Relaxed structures from a DFT study of the etch step *WCl + *Cl → WCl2(g) (the W is an adatom, and takes Cl from the terrace) on W(110) with 3.5 Cl per nm² on its terrace

They can include metastable forms and reference structures, such as a clean host or a free molecule. Learned potentials proposed many of the starting structures, and made any amorphous part.

A slab (Cl5W65), relaxed in r2SCAN+rVV10 with the first 32 atoms held:
70
Lattice="10.9511 0 0 -3.6504 10.3248 0 0 0 22.5" pbc="T T F"
W 0.913 1.291 6
W 3.65 1.291 6
W 6.388 1.291 6
W 9.126 1.291 6
W 0 3.872 6
W 2.738 3.872 6
W 5.475 3.872 6
W 8.213 3.872 6
W -0.913 6.453 6
W 1.825 6.453 6
W 4.563 6.453 6
W 7.301 6.453 6
W -1.825 9.034 6
W 0.913 9.034 6
W 3.65 9.034 6
W 6.388 9.034 6
W 0 0 8.235
W 2.738 0 8.235
W 5.476 0 8.235
W 8.213 0 8.235
W -0.913 2.581 8.235
W 1.825 2.581 8.235
W 4.563 2.581 8.235
W 7.301 2.581 8.235
W -1.825 5.162 8.235
W 0.913 5.162 8.235
W 3.65 5.162 8.235
W 6.388 5.162 8.235
W -2.738 7.744 8.235
W 0 7.744 8.235
W 2.738 7.744 8.235
W 5.475 7.744 8.235
W 0.9 1.291 10.479
W 3.63 1.262 10.453
W 6.393 1.288 10.467
W 9.103 1.307 10.471
W -0.004 3.867 10.488
W 2.726 3.862 10.475
W 5.474 3.873 10.45
W 8.217 3.868 10.468
W -0.895 6.444 10.494
W 1.829 6.45 10.466
W 4.568 6.467 10.475
W 7.321 6.482 10.453
W -1.812 9.025 10.496
W 0.927 9.021 10.494
W 3.654 9.04 10.489
W 6.384 9.045 10.479
W 2.671 0.041 12.642
W 4.537 2.543 12.607
W -1.824 5.169 12.647
W 6.415 5.2 12.608
W 8.153 7.793 12.642
W -3.633 10.313 12.622
W 1.82 10.322 12.647
W 8.179 0.035 12.664
W 1.839 2.546 12.67
W 7.249 2.618 12.734
W 9.994 2.602 12.664
W 3.719 5.114 12.73
W 0.986 5.166 12.665
W 2.759 7.673 12.666
W 5.513 7.742 12.67
W 0.069 7.695 12.759
W 5.443 3.893 14.507
Cl 0.55 3.498 14.573
Cl -1.567 6.818 14.573
Cl 4.186 8.642 14.573
Cl 0.351 9.53 14.573
Cl 5.384 3.94 16.796

A slab (Cl5W65), relaxed in r2SCAN+rVV10 with the first 32 atoms held:
70
Lattice="10.9511 0 0 -3.6504 10.3248 0 0 0 22.5" pbc="T T F"
W 0.913 1.291 6
W 3.65 1.291 6
W 6.388 1.291 6
W 9.126 1.291 6
W 0 3.872 6
W 2.738 3.872 6
W 5.475 3.872 6
W 8.213 3.872 6
W -0.913 6.453 6
W 1.825 6.453 6
W 4.563 6.453 6
W 7.301 6.453 6
W -1.825 9.034 6
W 0.913 9.034 6
W 3.65 9.034 6
W 6.388 9.034 6
W 0 0 8.235
W 2.738 0 8.235
W 5.476 0 8.235
W 8.213 0 8.235
W -0.913 2.581 8.235
W 1.825 2.581 8.235
W 4.563 2.581 8.235
W 7.301 2.581 8.235
W -1.825 5.162 8.235
W 0.913 5.162 8.235
W 3.65 5.162 8.235
W 6.388 5.162 8.235
W -2.738 7.744 8.235
W 0 7.744 8.235
W 2.738 7.744 8.235
W 5.475 7.744 8.235
W -0.027 3.85 10.443
W 3.666 9.059 10.449
W 0.916 1.282 10.479
W 3.661 1.288 10.46
W 6.383 1.294 10.486
W 9.115 1.295 10.498
W 2.729 3.869 10.472
W 5.466 3.87 10.477
W 8.2 3.877 10.482
W 7.305 6.449 10.485
W -0.921 6.461 10.472
W 1.831 6.451 10.465
W 4.564 6.457 10.486
W -1.81 9.028 10.49
W 0.911 9.041 10.467
W 6.408 9.029 10.493
W -0.844 2.548 12.638
W 1.838 2.577 12.609
W 4.532 2.614 12.607
W 0.902 5.146 12.628
W -1.809 5.177 12.645
W 6.364 5.16 12.637
W 2.748 7.752 12.634
W 5.437 7.788 12.647
W 4.617 10.275 12.639
W 5.415 0.02 12.65
W 10.897 0.053 12.662
W 7.26 2.644 12.734
W -2.664 7.7 12.737
W 0.063 7.692 12.734
W -0.872 10.297 12.657
W 3.619 5.148 12.817
W 1.954 6.351 14.496
Cl 6.94 0.801 14.551
Cl 8.888 3.514 14.581
Cl 6.666 6.793 14.561
Cl -2.361 9.524 14.562
Cl 3.771 5.033 15.435

A slab (Cl5W65), relaxed in r2SCAN+rVV10 with the first 32 atoms held:
70
Lattice="10.9511 0 0 -3.6504 10.3248 0 0 0 22.5" pbc="T T F"
W 0.913 1.291 6
W 3.65 1.291 6
W 6.388 1.291 6
W 9.126 1.291 6
W 0 3.872 6
W 2.738 3.872 6
W 5.475 3.872 6
W 8.213 3.872 6
W -0.913 6.453 6
W 1.825 6.453 6
W 4.563 6.453 6
W 7.301 6.453 6
W -1.825 9.034 6
W 0.913 9.034 6
W 3.65 9.034 6
W 6.388 9.034 6
W 0 0 8.235
W 2.738 0 8.235
W 5.476 0 8.235
W 8.213 0 8.235
W -0.913 2.581 8.235
W 1.825 2.581 8.235
W 4.563 2.581 8.235
W 7.301 2.581 8.235
W -1.825 5.162 8.235
W 0.913 5.162 8.235
W 3.65 5.162 8.235
W 6.388 5.162 8.235
W -2.738 7.744 8.235
W 0 7.744 8.235
W 2.738 7.744 8.235
W 5.475 7.744 8.235
W -0.026 3.845 10.448
W 0.917 1.279 10.479
W 3.66 1.287 10.463
W 6.382 1.295 10.49
W 9.115 1.296 10.499
W 2.73 3.862 10.465
W 5.467 3.866 10.477
W 8.196 3.877 10.489
W 7.304 6.447 10.486
W -0.922 6.46 10.471
W 1.826 6.456 10.457
W 4.572 6.46 10.474
W -1.806 9.024 10.499
W 0.911 9.043 10.466
W 6.41 9.03 10.492
W 3.67 9.063 10.451
W -0.845 2.54 12.642
W 1.843 2.578 12.625
W 4.523 2.638 12.619
W 0.886 5.114 12.615
W -1.823 5.168 12.648
W 2.771 7.778 12.615
W 4.627 10.277 12.642
W 5.419 0.035 12.655
W 10.902 0.05 12.663
W 7.252 2.647 12.749
W 3.573 5.184 12.74
W 6.327 5.167 12.661
W -2.672 7.683 12.735
W 0.1 7.66 12.747
W 5.443 7.786 12.651
W -0.866 10.301 12.658
Cl 6.936 0.802 14.547
W 1.865 6.43 14.517
Cl -2.348 9.506 14.55
Cl 8.88 3.518 14.574
Cl 6.643 6.778 14.582
Cl 1.916 6.479 16.807

A slab (Cl3W64), relaxed in r2SCAN+rVV10 with the first 32 atoms held:
67
Lattice="10.9511 0 0 -3.6504 10.3248 0 0 0 22.5" pbc="T T F"
W 0.913 1.291 6
W 3.65 1.291 6
W 6.388 1.291 6
W 9.126 1.291 6
W 0 3.872 6
W 2.738 3.872 6
W 5.475 3.872 6
W 8.213 3.872 6
W -0.913 6.453 6
W 1.825 6.453 6
W 4.563 6.453 6
W 7.301 6.453 6
W -1.825 9.034 6
W 0.913 9.034 6
W 3.65 9.034 6
W 6.388 9.034 6
W 0 0 8.235
W 2.738 0 8.235
W 5.476 0 8.235
W 8.213 0 8.235
W -0.913 2.581 8.235
W 1.825 2.581 8.235
W 4.563 2.581 8.235
W 7.301 2.581 8.235
W -1.825 5.162 8.235
W 0.913 5.162 8.235
W 3.65 5.162 8.235
W 6.388 5.162 8.235
W -2.738 7.744 8.235
W 0 7.744 8.235
W 2.738 7.744 8.235
W 5.475 7.744 8.235
W 0.913 1.284 10.479
W 3.66 1.289 10.468
W 6.385 1.289 10.49
W 9.116 1.297 10.499
W -0.008 3.872 10.479
W 2.735 3.869 10.468
W 5.48 3.869 10.485
W 8.214 3.876 10.49
W 7.305 6.444 10.468
W -0.918 6.465 10.47
W 1.824 6.454 10.48
W 4.565 6.456 10.469
W -1.828 9.037 10.49
W 0.899 9.035 10.471
W 3.647 9.041 10.48
W 6.394 9.036 10.479
W 1.814 2.605 12.629
W 4.518 2.621 12.63
W 0.921 5.164 12.625
W 3.653 5.161 12.644
W 6.336 5.192 12.63
W 0.047 7.71 12.625
W 2.738 7.736 12.626
W 5.449 7.747 12.629
W 2.782 0.007 12.668
W 5.434 0.007 12.667
W 10.893 0.041 12.672
W -0.838 2.547 12.66
W 7.244 2.621 12.726
W 9.106 5.199 12.667
W 8.221 7.699 12.667
W 4.62 10.266 12.66
Cl -2.382 9.428 14.544
Cl 6.926 0.786 14.562
Cl 8.868 3.533 14.561

A slab (Cl5W65), relaxed in r2SCAN+rVV10 with the first 32 atoms held:
70
Lattice="10.9511 0 0 -3.6504 10.3248 0 0 0 22.5" pbc="T T F"
W 0.913 1.291 6
W 3.65 1.291 6
W 6.388 1.291 6
W 9.126 1.291 6
W 0 3.872 6
W 2.738 3.872 6
W 5.475 3.872 6
W 8.213 3.872 6
W -0.913 6.453 6
W 1.825 6.453 6
W 4.563 6.453 6
W 7.301 6.453 6
W -1.825 9.034 6
W 0.913 9.034 6
W 3.65 9.034 6
W 6.388 9.034 6
W 0 0 8.235
W 2.738 0 8.235
W 5.476 0 8.235
W 8.213 0 8.235
W -0.913 2.581 8.235
W 1.825 2.581 8.235
W 4.563 2.581 8.235
W 7.301 2.581 8.235
W -1.825 5.162 8.235
W 0.913 5.162 8.235
W 3.65 5.162 8.235
W 6.388 5.162 8.235
W -2.738 7.744 8.235
W 0 7.744 8.235
W 2.738 7.744 8.235
W 5.475 7.744 8.235
W 0.912 1.27 10.43
W 4.583 6.461 10.43
W 3.647 1.288 10.493
W 6.391 1.289 10.467
W 9.121 1.289 10.485
W 0.008 3.867 10.487
W 2.74 3.87 10.468
W 5.477 3.876 10.493
W 8.213 3.871 10.482
W -0.892 6.439 10.464
W 1.833 6.448 10.487
W 7.307 6.45 10.484
W -1.82 9.03 10.485
W 0.913 9.035 10.481
W 3.65 9.039 10.485
W 6.385 9.037 10.483
W -0.876 2.558 12.615
W -2.69 7.71 12.612
W 2.772 7.717 12.615
W 5.496 7.707 12.643
W -3.609 10.317 12.643
W 2.677 0.006 12.662
W 8.145 0.049 12.676
W 1.822 2.564 12.67
W 4.587 2.564 12.706
W 7.34 2.569 12.659
W -1.8 5.141 12.657
W 0.89 5.178 12.747
W 3.666 5.171 12.67
W 6.363 5.217 12.662
W 0.028 7.728 12.656
W 1.851 10.292 12.659
Cl 5.837 9.423 14.538
W 2.755 3.86 14.615
Cl 7.619 4.283 14.581
Cl 0.328 9.456 14.58
Cl 4.578 2.57 15.322
Cl 0.947 5.138 15.362

A slab (Cl5W65), relaxed in r2SCAN+rVV10 with the first 32 atoms held:
70
Lattice="10.9511 0 0 -3.6504 10.3248 0 0 0 22.5" pbc="T T F"
W 0.913 1.291 6
W 3.65 1.291 6
W 6.388 1.291 6
W 9.126 1.291 6
W 0 3.872 6
W 2.738 3.872 6
W 5.475 3.872 6
W 8.213 3.872 6
W -0.913 6.453 6
W 1.825 6.453 6
W 4.563 6.453 6
W 7.301 6.453 6
W -1.825 9.034 6
W 0.913 9.034 6
W 3.65 9.034 6
W 6.388 9.034 6
W 0 0 8.235
W 2.738 0 8.235
W 5.476 0 8.235
W 8.213 0 8.235
W -0.913 2.581 8.235
W 1.825 2.581 8.235
W 4.563 2.581 8.235
W 7.301 2.581 8.235
W -1.825 5.162 8.235
W 0.913 5.162 8.235
W 3.65 5.162 8.235
W 6.388 5.162 8.235
W -2.738 7.744 8.235
W 0 7.744 8.235
W 2.738 7.744 8.235
W 5.475 7.744 8.235
W 3.639 1.278 10.428
W 7.309 6.468 10.428
W 0.909 1.292 10.481
W 6.383 1.289 10.492
W 9.127 1.29 10.468
W 0.002 3.875 10.481
W 2.744 3.87 10.485
W 5.476 3.871 10.467
W 8.213 3.877 10.492
W 1.841 6.442 10.461
W 4.567 6.448 10.486
W -0.908 6.453 10.488
W -1.823 9.033 10.481
W 0.915 9.03 10.488
W 3.648 9.031 10.482
W 6.384 9.037 10.48
W 2.737 0.014 12.647
W 5.436 0.018 12.642
W 10.883 0.048 12.643
W 1.854 2.532 12.624
W 9.095 5.194 12.642
W 0.042 7.714 12.636
W 5.531 7.733 12.625
W 8.2 7.74 12.647
W -0.891 2.577 12.668
W 4.554 2.567 12.669
W 7.309 2.576 12.71
W 0.927 5.15 12.654
W 3.614 5.188 12.743
W 6.398 5.176 12.668
W 2.754 7.734 12.655
W 4.574 10.307 12.668
W 5.485 3.865 14.616
Cl -0.589 4.294 14.581
Cl -1.265 8.639 14.554
Cl 3.058 9.448 14.581
Cl 7.305 2.568 15.319
Cl 3.684 5.15 15.362

A slab (Cl5W65), relaxed in r2SCAN+rVV10 with the first 32 atoms held:
70
Lattice="10.9511 0 0 -3.6504 10.3248 0 0 0 22.5" pbc="T T F"
W 0.913 1.291 6
W 3.65 1.291 6
W 6.388 1.291 6
W 9.126 1.291 6
W 0 3.872 6
W 2.738 3.872 6
W 5.475 3.872 6
W 8.213 3.872 6
W -0.913 6.453 6
W 1.825 6.453 6
W 4.563 6.453 6
W 7.301 6.453 6
W -1.825 9.034 6
W 0.913 9.034 6
W 3.65 9.034 6
W 6.388 9.034 6
W 0 0 8.235
W 2.738 0 8.235
W 5.476 0 8.235
W 8.213 0 8.235
W -0.913 2.581 8.235
W 1.825 2.581 8.235
W 4.563 2.581 8.235
W 7.301 2.581 8.235
W -1.825 5.162 8.235
W 0.913 5.162 8.235
W 3.65 5.162 8.235
W 6.388 5.162 8.235
W -2.738 7.744 8.235
W 0 7.744 8.235
W 2.738 7.744 8.235
W 5.475 7.744 8.235
W 0.897 1.272 10.445
W 3.647 1.296 10.48
W 6.384 1.304 10.48
W 9.12 1.291 10.482
W 0.016 3.866 10.472
W 2.74 3.873 10.469
W 5.47 3.868 10.476
W 8.213 3.866 10.48
W -0.915 6.448 10.473
W 1.831 6.454 10.491
W 4.581 6.474 10.451
W 7.301 6.452 10.483
W -1.809 9.029 10.471
W 0.916 9.034 10.49
W 3.647 9.029 10.474
W 6.388 9.028 10.483
W 2.695 0.01 12.629
W 5.443 0.008 12.639
W -1.776 5.143 12.607
W 6.435 5.145 12.646
W -3.612 10.307 12.603
W 4.581 2.547 12.737
W 1.811 2.557 12.668
W 7.258 2.633 12.654
W 10.037 2.57 12.655
W 0.899 5.151 12.717
W 3.646 5.165 12.661
W -2.693 7.736 12.684
W -0.035 7.736 12.67
W 2.796 7.72 12.655
W 5.425 7.798 12.655
W 4.604 10.309 12.657
Cl 8.524 1.7 14.579
W 2.741 3.861 14.619
Cl 6.709 6.852 14.558
Cl 1.47 8.627 14.555
Cl 0.924 5.137 15.346
Cl 4.537 2.573 15.36
